Relaxed structures from a DFT study of the coincidence interface of W(110) with Al-terminated α-Al2O3(0001)

They can include metastable forms and reference structures, such as a clean host or a free molecule. Learned potentials proposed many of the starting structures, and made any amorphous part.

A slab (Al32O48W48), relaxed in r2SCAN with the first 128 atoms held:
128
Lattice="6.4035 5.1748 0 -5.4887 7.7622 0 0 0 29.9488" pbc="T T F"
W 3.093 5.399 6.42
W -1.481 10.572 6.417
W -1.483 2.805 6.419
W 1.261 2.805 6.419
W -2.398 5.39 6.42
W 0.344 5.398 6.42
W 5.838 5.391 6.424
W -3.311 7.981 6.42
W -0.566 7.989 6.416
W 2.182 7.99 6.42
W 1.26 10.569 6.422
W 0.349 1.522 8.578
W -0.566 4.105 8.581
W 2.179 4.096 8.573
W 4.928 4.105 8.578
W -4.22 6.69 8.584
W -1.487 6.689 8.578
W 1.258 6.685 8.574
W 4.006 6.687 8.577
W -2.4 9.273 8.582
W 0.344 9.274 8.578
W 3.093 9.277 8.579
W -1.473 2.817 10.827
W 1.265 2.815 10.842
W 0.345 5.384 10.797
W 3.085 5.387 10.808
W 5.857 5.4 10.816
W -3.318 7.991 10.817
W -0.575 7.964 10.823
W 2.173 7.979 10.82
W -1.496 10.566 10.822
W 1.275 10.574 10.833
W -2.393 5.408 10.852
W 4.968 4.139 12.993
W -1.501 6.71 13.04
W 1.247 6.659 13.039
W 3.973 6.654 13.01
W 0.286 9.241 13.015
W 0.301 1.546 13.077
W -0.564 4.117 13.124
W 2.202 4.093 13.108
W -2.4 9.305 13.106
W 3.097 9.26 13.055
W -4.224 6.707 13.153
W -1.48 2.622 15.068
W 2.173 7.964 15.055
W 1.162 10.424 15.079
W -1.447 10.862 15.089
Al 0.241 0.315 15.489
Al -2.327 5.2 15.468
Al -2.087 8.132 15.588
Al 1.645 4.426 15.869
O -0.879 1.264 16.598
O -1.269 4.065 16.644
O -3.747 5.34 16.649
O -1.674 6.642 16.566
O -3.771 8.008 16.565
O 0.903 8.58 16.588
O 3.361 4.452 16.656
O 0.928 5.835 16.677
O 3.053 7.255 16.707
O -1.824 9.606 16.722
O 0.178 11.224 16.71
O 1.083 2.954 16.76
Al 3.987 5.998 17.521
Al 2.074 1.713 17.618
Al -0.576 5.543 17.577
Al 1.254 9.984 17.707
Al -0.339 2.785 17.925
Al -3.099 6.652 17.923
Al 1.551 7.22 17.858
Al -1.222 11.091 17.991
O 4.814 4.938 18.815
O -2.055 5.363 18.844
O -0.048 6.938 18.802
O 4.541 7.54 18.843
O -2.531 8.207 18.835
O 0.682 1.451 18.86
O 2.699 3.014 18.89
O 0.203 4.35 18.859
O 2.548 5.937 18.853
O 2.082 8.842 18.874
O -0.2 9.833 18.897
O 1.768 11.448 18.86
Al 1.831 4.437 19.709
Al -0.912 8.29 19.698
Al 3.697 8.955 19.674
Al 0.917 12.845 19.71
Al 3.914 6.204 20.146
Al -0.658 5.546 20.161
Al -3.4 9.417 20.185
Al 1.182 10.057 20.229
O 1.235 3.052 21.041
O -1.341 4.009 21.016
O 3.239 4.654 21.028
O -1.502 6.935 21.033
O 3.073 7.578 21.043
O -4.085 7.885 21.031
O 0.491 8.523 21.038
O 0.322 11.459 21.05
O 0.933 5.656 21.057
O 5.504 6.286 21.055
O -1.81 9.527 21.075
O 2.77 10.191 21.08
Al -0.307 2.744 22.047
Al -3.048 6.622 22.058
Al 1.526 7.268 22.054
Al -1.222 11.154 22.062
Al 1.824 4.49 22.313
Al -0.918 8.371 22.32
Al 3.651 9.019 22.306
Al 0.907 12.895 22.319
O 0.505 1.476 23.172
O -1.769 2.616 23.185
O 2.8 3.26 23.197
O 0.31 4.152 23.202
O 4.883 4.8 23.212
O -2.235 5.355 23.18
O 2.332 6.002 23.179
O -4.516 6.495 23.204
O 0.058 7.14 23.198
O -2.433 8.031 23.21
O 2.142 8.681 23.211
O -0.404 9.885 23.186
Al -0.576 5.581 23.349
Al 3.994 6.232 23.32
Al -3.323 9.461 23.34
Al 1.256 10.109 23.371

A slab (Al32O48W48), relaxed in r2SCAN with the first 128 atoms held:
128
Lattice="6.4035 5.1748 0 -5.4887 7.7622 0 0 0 29.9488" pbc="T T F"
W 4.602 6.062 6.304
W 0.023 11.233 6.319
W 0.945 0.882 6.313
W 0.026 3.479 6.306
W 2.769 3.47 6.308
W -3.635 6.062 6.311
W -0.889 6.069 6.316
W 1.854 6.063 6.308
W -1.8 8.643 6.317
W 0.939 8.653 6.313
W 3.685 8.658 6.313
W -0.889 2.181 8.446
W 1.864 2.18 8.471
W -1.81 4.771 8.469
W 0.943 4.776 8.465
W 3.679 4.76 8.467
W -2.711 7.353 8.49
W 0.024 7.361 8.482
W 2.762 7.358 8.468
W -0.886 9.938 8.479
W 1.85 9.95 8.485
W 0.949 12.529 8.467
W 0.95 0.896 10.703
W 0.032 3.481 10.669
W 2.779 3.465 10.73
W 4.585 6.032 10.658
W -0.871 6.058 10.731
W 1.851 6.075 10.732
W 3.673 8.646 10.699
W 0.947 8.673 10.747
W 0.019 11.235 10.731
W -3.624 6.059 10.753
W -1.806 8.638 10.754
W -0.946 2.15 12.763
W 1.026 12.562 12.925
W 1.888 2.18 13.005
W -1.844 4.738 12.982
W 0.97 4.716 12.96
W 3.681 4.768 12.964
W 2.735 7.336 12.962
W -2.662 7.392 12.993
W 0.029 7.357 12.966
W 1.865 9.925 12.984
W -0.838 10.009 13.028
W -0.005 3.047 14.849
W -0.526 5.803 14.949
W 4.541 6.114 14.987
W 0.115 11.523 15.009
Al -4.158 8.162 15.371
Al -2.76 4.104 15.59
Al -0.884 8.609 15.585
Al 2.153 4.601 15.663
O -1.657 2.724 16.311
O -4.507 6.557 16.397
O -2.534 8.316 16.445
O 0.725 1.758 16.504
O 0.395 4.492 16.528
O 2.706 6.169 16.5
O 0.004 7.18 16.5
O -1.962 5.517 16.573
O 2.2 8.991 16.574
O -0.193 10.044 16.573
O 2.805 3.277 16.651
O 4.874 5.021 16.728
Al 1.627 7.462 17.314
Al -3.009 6.78 17.42
Al -0.283 2.886 17.548
Al 4.299 3.496 17.562
Al 2.206 1.849 17.72
Al 1.315 10.165 17.713
Al -0.551 5.68 17.85
Al 3.978 6.172 17.933
O -0.841 1.488 18.722
O -1.107 4.072 18.702
O -3.557 5.391 18.686
O 1.038 5.993 18.686
O -1.569 6.96 18.716
O 3.032 7.564 18.7
O -3.845 7.967 18.664
O 0.75 8.57 18.674
O -1.743 9.867 18.737
O 1.148 3.054 18.761
O 3.467 4.669 18.83
O 0.274 11.429 18.754
Al 0.053 0.052 19.54
Al -2.727 3.968 19.544
Al 1.837 4.589 19.607
Al -0.86 8.486 19.555
Al -2.958 6.738 20.018
Al 1.609 7.364 19.982
Al -0.217 2.823 20.087
Al -1.131 11.239 20.09
O 0.636 1.438 20.916
O -1.813 2.724 20.929
O 0.46 4.371 20.906
O 5.047 5.025 20.9
O -2.109 5.332 20.885
O 2.449 5.981 20.917
O -4.541 6.617 20.921
O 0.03 7.253 20.913
O -2.275 8.257 20.894
O 2.299 8.904 20.861
O -0.277 9.844 20.912
O 2.762 3.362 20.976
Al -0.57 5.639 21.916
Al 4.003 6.281 21.924
Al -3.31 9.514 21.937
Al 1.268 10.163 21.906
Al -2.694 3.886 22.161
Al 1.875 4.528 22.212
Al -5.438 7.775 22.174
Al -0.864 8.419 22.171
O -1.377 6.903 23.033
O 3.197 7.554 23.037
O 2.732 10.291 23.039
O 0.453 11.43 23.033
O 1.356 3.017 23.072
O -1.188 4.226 23.066
O 3.393 4.873 23.091
O 0.892 5.762 23.069
O 5.472 6.413 23.066
O -3.928 8.106 23.079
O 0.653 8.754 23.058
O -1.839 9.642 23.074
Al -0.305 2.797 23.246
Al -3.038 6.676 23.187
Al 1.535 7.321 23.173
Al -1.205 11.203 23.226

A slab (Al32O48W69), relaxed in r2SCAN with the first 149 atoms held:
149
Lattice="6.4035 5.1748 0 -5.4887 7.7622 0 0 0 31.3097" pbc="T T F"
W 3.597 5.442 5.015
W -0.977 10.616 5.014
W -0.061 0.263 5.016
W -0.976 2.853 5.014
W 1.768 2.856 5.016
W -1.893 5.442 5.015
W 0.853 5.443 5.015
W -2.806 8.031 5.014
W -0.062 8.029 5.015
W 2.681 8.028 5.016
W 1.767 10.615 5.016
W 0.853 1.561 7.172
W -2.806 4.146 7.173
W -0.063 4.149 7.173
W 2.682 4.147 7.172
W -3.721 6.734 7.175
W -0.978 6.736 7.173
W 1.767 6.736 7.172
W 4.512 6.735 7.173
W -1.892 9.322 7.173
W 0.852 9.324 7.174
W -0.063 11.911 7.173
W -0.062 0.266 9.425
W -0.976 2.855 9.425
W 1.768 2.852 9.419
W -1.893 5.442 9.426
W 0.85 5.44 9.423
W 3.597 5.443 9.423
W -2.807 8.029 9.424
W -0.062 8.029 9.423
W 2.682 8.032 9.424
W -0.978 10.616 9.425
W 1.768 10.616 9.419
W 0.852 1.562 11.664
W -2.81 4.149 11.66
W -0.06 4.15 11.66
W 2.682 4.15 11.662
W -3.717 6.731 11.668
W -0.977 6.738 11.661
W 1.763 6.737 11.662
W 4.51 6.733 11.656
W -1.894 9.319 11.659
W 0.848 9.324 11.672
W -0.052 11.907 11.656
W -0.058 0.283 13.889
W 1.766 2.848 13.902
W -0.986 2.858 13.901
W -1.881 5.436 13.903
W 3.612 5.435 13.872
W 0.854 5.459 13.907
W -2.809 8.014 13.906
W 2.671 8.011 13.896
W -0.066 8.05 13.909
W -0.996 10.621 13.892
W 1.766 10.619 13.927
W 0.844 1.58 16.116
W -2.871 4.08 16.119
W -0.024 4.184 16.149
W 2.691 4.203 16.133
W 1.73 6.739 16.095
W 4.497 6.723 16.106
W -3.689 6.761 16.124
W -1.894 9.347 16.13
W 0.794 9.304 16.14
W 0.017 11.938 16.121
W -1.017 6.709 16.159
W -0.885 2.903 18.116
W -1.326 11.02 18.068
W -1.968 5.239 18.151
Al 2.35 8.633 18.559
Al 1.648 4.468 18.839
Al -0.963 8.23 18.76
Al 0.861 12.799 18.796
O 5.433 6.453 19.542
O 0.688 8.546 19.528
O 2.68 10.277 19.5
O 0.998 2.909 19.604
O 3.322 4.511 19.641
O 2.894 7.352 19.635
O -4.001 7.838 19.642
O -1.832 9.635 19.619
O 0.864 5.796 19.697
O -1.623 6.755 19.653
O 0.134 11.325 19.674
O -1.232 4.042 19.806
Al -3.454 9.366 20.442
Al 3.9 6.135 20.463
Al 1.171 10.066 20.535
Al -0.604 5.542 20.659
Al -3.133 6.658 20.824
Al 1.482 7.218 20.833
Al -0.356 2.798 20.99
Al 4.199 3.403 20.979
O 0.642 1.474 21.807
O 2.619 3.041 21.797
O 4.761 5.002 21.778
O -2.098 5.388 21.835
O 2.498 5.972 21.814
O -0.079 6.95 21.812
O 4.474 7.567 21.81
O -2.568 8.234 21.762
O 2.001 8.873 21.768
O -0.264 9.868 21.811
O 1.729 11.44 21.773
O 0.183 4.354 21.891
Al 3.61 8.989 22.624
Al 0.883 12.852 22.643
Al 1.808 4.458 22.688
Al -0.965 8.326 22.652
Al 2.046 1.685 23.091
Al 3.88 6.23 23.101
Al 1.132 10.074 23.119
Al -0.708 5.562 23.178
O 1.202 3.067 24.009
O -1.392 4.024 23.985
O 3.196 4.678 23.98
O 0.891 5.681 24.045
O 5.464 6.32 24.011
O -1.552 6.965 23.997
O 3.018 7.603 23.99
O -4.129 7.905 23.958
O 0.443 8.553 23.98
O -1.858 9.553 24.004
O 2.714 10.2 24.01
O 0.278 11.48 23.97
Al -0.351 2.765 25.008
Al 4.225 3.414 24.999
Al -3.099 6.647 24.999
Al 1.479 7.292 25.012
Al 1.78 4.516 25.287
Al 6.351 5.162 25.251
Al -0.967 8.393 25.265
Al 3.604 9.035 25.256
O 0.458 1.494 26.126
O -1.817 2.637 26.145
O 4.843 4.819 26.149
O -2.285 5.379 26.122
O 2.295 6.028 26.145
O -4.564 6.518 26.132
O -0.454 9.909 26.12
O 2.764 3.285 26.151
O 0.263 4.176 26.174
O 0.008 7.165 26.156
O -2.484 8.058 26.151
O 2.094 8.703 26.16
Al 2.119 1.727 26.272
Al -0.627 5.605 26.32
Al 3.958 6.25 26.286
Al 1.207 10.133 26.287

A slab (Al32O48W70), relaxed in r2SCAN with the first 150 atoms held:
150
Lattice="6.4035 5.1748 0 -5.4887 7.7622 0 0 0 31.3705" pbc="T T F"
W 0.913 1.026 5.011
W -0.004 3.611 5.011
W 2.74 3.609 5.011
W -3.66 6.202 5.012
W -0.917 6.198 5.009
W 1.827 6.195 5.013
W 4.571 6.201 5.011
W -1.833 8.785 5.012
W 0.911 8.785 5.011
W 3.653 8.79 5.013
W -0.002 11.375 5.01
W -0.919 2.317 7.17
W 1.825 2.316 7.169
W -1.833 4.904 7.17
W 0.911 4.905 7.17
W 3.657 4.905 7.171
W -2.747 7.491 7.169
W -0.003 7.492 7.169
W 2.74 7.492 7.17
W -0.919 10.079 7.171
W 1.824 10.081 7.171
W 0.911 12.668 7.171
W 0.912 1.025 9.42
W -0.004 3.609 9.421
W 2.741 3.614 9.422
W -3.664 6.199 9.419
W -0.918 6.2 9.422
W 1.827 6.2 9.42
W 4.569 6.197 9.423
W -1.832 8.789 9.416
W 0.913 8.787 9.42
W 3.655 8.784 9.419
W -0.003 11.375 9.425
W -0.004 7.493 11.649
W -0.921 2.322 11.658
W 1.831 2.319 11.664
W -1.842 4.9 11.652
W 0.915 4.9 11.662
W 3.653 4.903 11.663
W -2.75 7.493 11.665
W 2.74 7.49 11.668
W -0.921 10.076 11.656
W 1.827 10.087 11.656
W 0.908 12.671 11.659
W 0.916 1.049 13.895
W -0.009 3.61 13.878
W 2.741 3.603 13.908
W -3.66 6.211 13.908
W -0.908 6.178 13.853
W 1.824 6.2 13.912
W 4.571 6.203 13.92
W -1.829 8.766 13.91
W 0.91 8.808 13.885
W 3.645 8.777 13.905
W -0.005 11.39 13.897
W 0.005 7.454 16.04
W -0.92 2.335 16.128
W -1.869 4.911 16.115
W -2.716 7.479 16.12
W -0.896 10.133 16.145
W 0.96 12.719 16.118
W 1.863 2.28 16.156
W 0.916 4.808 16.158
W 3.609 4.904 16.177
W 2.737 7.516 16.193
W 1.813 10.075 16.165
W -0.534 5.936 18.074
W 4.487 6.189 18.144
W 0.603 8.73 18.153
W 0.131 11.582 18.201
Al -2.025 9.616 18.436
Al -4.355 8.222 18.589
Al -2.693 4.013 18.708
Al 1.972 4.628 18.789
O -1.82 2.627 19.61
O 2.85 3.189 19.619
O -4.541 6.552 19.597
O 0.167 7.167 19.589
O -2.637 8.344 19.594
O 0.34 4.541 19.685
O -1.962 5.519 19.688
O 2.667 6.107 19.699
O 2.139 8.966 19.681
O -0.174 10.088 19.714
O 0.712 1.721 19.754
O 4.889 5.006 19.841
Al -0.275 2.97 20.488
Al -2.995 6.78 20.527
Al 1.655 7.393 20.581
Al 4.271 3.525 20.721
Al 1.299 10.201 20.925
Al 2.1 1.771 20.977
Al -0.542 5.646 20.992
Al 4.035 6.26 21.016
O -1.105 4.064 21.831
O -3.55 5.375 21.821
O -1.563 6.966 21.818
O 0.747 8.593 21.828
O -0.831 1.485 21.891
O 1.162 3.098 21.873
O 3.458 4.69 21.923
O 1.025 6.024 21.864
O 3.021 7.581 21.876
O -3.849 7.928 21.859
O -1.773 9.875 21.853
O 0.252 11.436 21.917
Al 0.026 0.07 22.708
Al -2.711 3.973 22.703
Al 1.841 4.608 22.746
Al -0.872 8.49 22.68
Al -0.232 2.83 23.15
Al -2.972 6.743 23.152
Al 1.608 7.382 23.174
Al -1.139 11.254 23.242
O 0.455 4.382 24.039
O -2.114 5.347 24.019
O -2.28 8.266 24.021
O 2.294 8.92 24.02
O 0.628 1.458 24.053
O -1.81 2.744 24.075
O 2.756 3.377 24.104
O 5.034 5.03 24.055
O 2.452 5.989 24.065
O -4.552 6.618 24.076
O 0.017 7.266 24.056
O -0.287 9.854 24.051
Al 2.17 1.764 25.069
Al -0.574 5.649 25.05
Al 3.999 6.293 25.073
Al 1.259 10.175 25.059
Al -2.702 3.899 25.312
Al 1.868 4.542 25.347
Al -5.446 7.782 25.327
Al -0.871 8.429 25.306
O 1.355 3.03 26.203
O -1.193 4.245 26.205
O 3.383 4.881 26.236
O 0.887 5.777 26.208
O 5.465 6.422 26.209
O -1.384 6.915 26.168
O 3.188 7.565 26.186
O -3.932 8.118 26.218
O 0.643 8.763 26.205
O -1.847 9.653 26.205
O 2.725 10.303 26.192
O 0.443 11.438 26.188
Al -0.309 2.811 26.332
Al -3.043 6.688 26.329
Al 1.528 7.334 26.351
Al -1.216 11.213 26.381

A slab (Al32O48W68), relaxed in r2SCAN with the first 148 atoms held:
148
Lattice="6.4035 5.1748 0 -5.4887 7.7622 0 0 0 31.2105" pbc="T T F"
W 0.502 3.079 5.015
W -4.073 8.255 5.014
W 3.247 3.083 5.015
W -3.157 5.667 5.017
W -0.413 5.669 5.015
W 2.332 5.669 5.016
W 5.077 5.668 5.015
W -1.328 8.259 5.015
W 1.417 8.257 5.014
W 4.161 8.254 5.014
W 0.503 10.845 5.014
W -0.412 1.786 7.173
W -1.327 4.374 7.173
W 1.417 4.375 7.173
W 4.162 4.374 7.174
W -2.243 6.962 7.172
W 0.501 6.962 7.172
W 3.246 6.961 7.171
W -3.156 9.55 7.174
W -0.412 9.549 7.172
W 2.333 9.549 7.171
W 1.417 12.137 7.173
W 0.504 3.08 9.425
W 3.247 3.082 9.422
W -3.156 5.672 9.418
W -0.414 5.667 9.421
W 2.331 5.664 9.422
W 5.075 5.667 9.423
W -4.071 8.257 9.426
W -1.327 8.258 9.424
W 1.417 8.253 9.422
W 4.163 8.254 9.423
W 0.504 10.844 9.424
W -0.411 1.785 11.665
W -1.33 4.369 11.654
W 1.42 4.368 11.665
W 4.161 4.373 11.672
W -2.242 6.963 11.661
W 0.504 6.962 11.654
W 3.254 6.954 11.661
W 2.331 9.548 11.654
W -3.162 9.555 11.668
W -0.426 9.556 11.659
W 1.413 12.142 11.66
W 1.403 8.256 13.846
W 0.488 3.074 13.911
W -3.153 5.683 13.885
W -0.401 5.66 13.886
W 2.344 5.664 13.914
W 5.089 5.652 13.938
W -1.341 8.248 13.895
W 4.154 8.23 13.883
W -4.06 8.28 13.906
W 0.515 10.844 13.889
W 3.247 3.09 13.958
W -0.38 1.783 16.107
W -1.35 4.333 16.089
W -2.216 6.949 16.118
W 3.274 6.901 16.075
W 0.515 6.99 16.065
W -0.437 9.544 16.126
W 2.368 9.476 16.052
W -3.16 9.552 16.134
W 1.428 12.144 16.12
W 4.18 4.336 16.191
W 1.412 4.423 16.19
W -0.344 5.579 18.027
W 1.115 10.388 18.054
Al -2.633 3.957 18.79
Al -0.922 8.553 18.795
Al 0.031 0.186 18.874
Al 2.069 4.624 18.914
O 0.701 1.656 19.539
O -1.795 2.629 19.55
O 0.004 7.14 19.48
O -2.461 8.281 19.548
O 2.104 9.066 19.523
O 2.827 3.215 19.57
O 4.866 5.06 19.589
O -1.96 5.495 19.557
O 2.54 6.194 19.564
O 1.82 11.651 19.563
O 0.356 4.508 19.652
O -0.173 10.002 19.659
Al -0.262 2.886 20.435
Al -2.99 6.8 20.43
Al 1.568 7.437 20.409
Al 4.309 3.581 20.485
Al 2.201 1.8 20.671
Al 4.026 6.346 20.683
Al -0.574 5.63 20.956
Al 1.263 10.17 20.959
O -0.842 1.497 21.717
O 1.165 3.065 21.713
O -1.108 4.061 21.744
O 3.47 4.725 21.728
O -3.547 5.358 21.723
O 0.999 6.026 21.746
O -1.58 6.94 21.745
O 2.979 7.616 21.7
O -3.859 7.929 21.69
O 0.708 8.573 21.711
O -1.745 9.891 21.723
O 0.257 11.467 21.773
Al 0.022 0.11 22.567
Al -2.717 3.934 22.595
Al 1.868 4.596 22.573
Al -0.913 8.503 22.59
Al -0.223 2.839 23.028
Al -2.987 6.73 23.041
Al 1.6 7.36 23.032
Al -1.153 11.263 23.051
O 0.623 1.453 23.905
O -1.82 2.739 23.933
O 2.753 3.383 23.943
O 0.457 4.382 23.895
O 5.031 5.034 23.905
O -2.126 5.339 23.917
O 2.452 5.986 23.917
O -4.56 6.612 23.947
O 0.009 7.267 23.94
O -2.295 8.262 23.9
O 2.279 8.908 23.893
O -0.296 9.862 23.914
Al 2.163 1.764 24.924
Al -0.58 5.644 24.927
Al 3.996 6.292 24.923
Al 1.247 10.17 24.933
Al -2.708 3.898 25.191
Al 1.865 4.546 25.186
Al -5.456 7.776 25.186
Al -0.88 8.422 25.193
O 1.353 3.03 26.049
O 3.184 7.559 26.049
O -1.194 4.235 26.08
O 3.377 4.883 26.083
O 0.885 5.772 26.068
O 5.462 6.422 26.065
O -1.394 6.91 26.052
O -3.942 8.118 26.078
O 0.634 8.761 26.082
O -1.858 9.654 26.066
O 2.714 10.297 26.07
O 0.435 11.438 26.054
Al -0.306 2.805 26.217
Al 4.263 3.452 26.221
Al -3.057 6.685 26.202
Al 1.523 7.33 26.205

A slab (Al32O48W69), relaxed in r2SCAN with the first 2 atoms held:
149
Lattice="6.4035 5.1748 0 -5.4887 7.7622 0 0 0 43.9015" pbc="T T F"
O -1.858 9.553 11.945
W -1.892 9.322 26.424
Al 1.709 4.409 7.434
Al -1.035 8.29 7.434
Al 3.539 8.937 7.436
Al 0.795 12.818 7.435
O 1.072 2.849 7.569
O -1.202 3.985 7.585
O 3.372 4.632 7.585
O 0.822 5.841 7.553
O 5.396 6.488 7.553
O -1.672 6.73 7.569
O 2.902 7.377 7.568
O -3.947 7.866 7.585
O 0.627 8.513 7.585
O -1.922 9.722 7.553
O 2.652 10.369 7.553
O 0.157 11.258 7.569
Al -0.692 5.5 8.437
Al 3.882 6.147 8.436
Al -3.437 9.381 8.437
Al 1.137 10.027 8.437
Al -0.391 2.72 8.713
Al -3.136 6.601 8.713
Al 1.438 7.247 8.713
Al -1.306 11.129 8.714
O 0.64 1.455 9.734
O 2.636 3.063 9.721
O 0.205 4.346 9.697
O 4.779 4.992 9.697
O -2.105 5.336 9.734
O 2.469 5.983 9.734
O -0.108 6.944 9.721
O 4.466 7.591 9.721
O -2.539 8.227 9.697
O 2.035 8.873 9.696
O -0.275 9.864 9.735
O 1.721 11.472 9.721
Al 1.788 4.448 10.617
Al -0.956 8.328 10.617
Al 3.618 8.975 10.617
Al 0.874 12.857 10.617
Al 2.048 1.689 11.023
Al -0.697 5.569 11.023
Al 3.877 6.217 11.023
Al 1.133 10.098 11.023
O 1.2 3.073 11.919
O -1.378 4.034 11.905
O 3.196 4.681 11.905
O 0.887 5.672 11.943
O 5.461 6.319 11.943
O -1.545 6.954 11.918
O 3.029 7.601 11.918
O -4.122 7.916 11.905
O 0.452 8.562 11.905
O 2.716 10.2 11.943
O 0.285 11.483 11.919
Al -0.346 2.77 12.926
Al 4.228 3.417 12.927
Al -3.09 6.651 12.926
Al 1.483 7.298 12.926
Al 1.784 4.518 13.203
Al 6.358 5.165 13.203
Al -0.96 8.399 13.204
Al 3.614 9.046 13.203
O 0.465 1.505 14.054
O -1.81 2.64 14.071
O 2.764 3.288 14.072
O 0.27 4.177 14.086
O 4.844 4.824 14.087
O -2.28 5.386 14.054
O 2.294 6.033 14.055
O -4.554 6.522 14.071
O 0.02 7.168 14.071
O -2.475 8.057 14.087
O 2.099 8.705 14.086
O -0.45 9.914 14.055
Al 2.127 1.728 14.204
Al -0.618 5.609 14.205
Al 3.956 6.256 14.206
Al 1.212 10.137 14.206
W -0.06 0.264 24.268
W -0.974 2.852 24.268
W 1.769 2.854 24.27
W -1.889 5.441 24.268
W 0.855 5.44 24.27
W 3.599 5.441 24.268
W -2.804 8.029 24.268
W -0.059 8.027 24.268
W 2.685 8.028 24.27
W -0.975 10.616 24.267
W 1.77 10.615 24.271
W 0.856 1.56 26.426
W -2.803 4.145 26.426
W -0.06 4.148 26.426
W 2.686 4.146 26.426
W -3.719 6.733 26.426
W -0.975 6.734 26.426
W 1.77 6.734 26.427
W 4.516 6.734 26.426
W 0.854 9.322 26.426
W -0.06 11.91 26.426
W -0.059 0.263 28.678
W -0.971 2.853 28.68
W 1.771 2.853 28.672
W -1.89 5.439 28.679
W 0.856 5.438 28.677
W 3.601 5.442 28.679
W -2.802 8.029 28.678
W -0.059 8.025 28.679
W 2.686 8.029 28.677
W -0.973 10.614 28.679
W 1.771 10.613 28.672
W 0.853 1.562 30.92
W -2.806 4.143 30.914
W -0.053 4.148 30.914
W 2.689 4.145 30.919
W -3.712 6.729 30.919
W -0.968 6.735 30.911
W 1.772 6.733 30.919
W 4.513 6.731 30.911
W -1.894 9.319 30.907
W 0.856 9.32 30.919
W -0.05 11.908 30.907
W -0.049 0.287 33.138
W 3.61 5.422 33.142
W -2.808 8.003 33.138
W -0.063 8.042 33.142
W -0.971 10.613 33.135
W -0.979 2.859 33.162
W 1.771 2.851 33.174
W -1.878 5.43 33.162
W 0.869 5.456 33.156
W 2.677 8.008 33.156
W 1.775 10.614 33.174
W 1.774 6.732 35.303
W -1.915 9.298 35.336
W -0.026 11.927 35.336
W 0.85 1.55 35.364
W -2.861 4.14 35.412
W 0.005 4.149 35.412
W 2.761 4.129 35.417
W -3.706 6.739 35.364
W -0.967 6.672 35.381
W 4.514 6.792 35.382
W 0.787 9.335 35.416
W -0.97 10.613 37.169
W -0.998 2.99 37.325
W -1.858 5.298 37.325
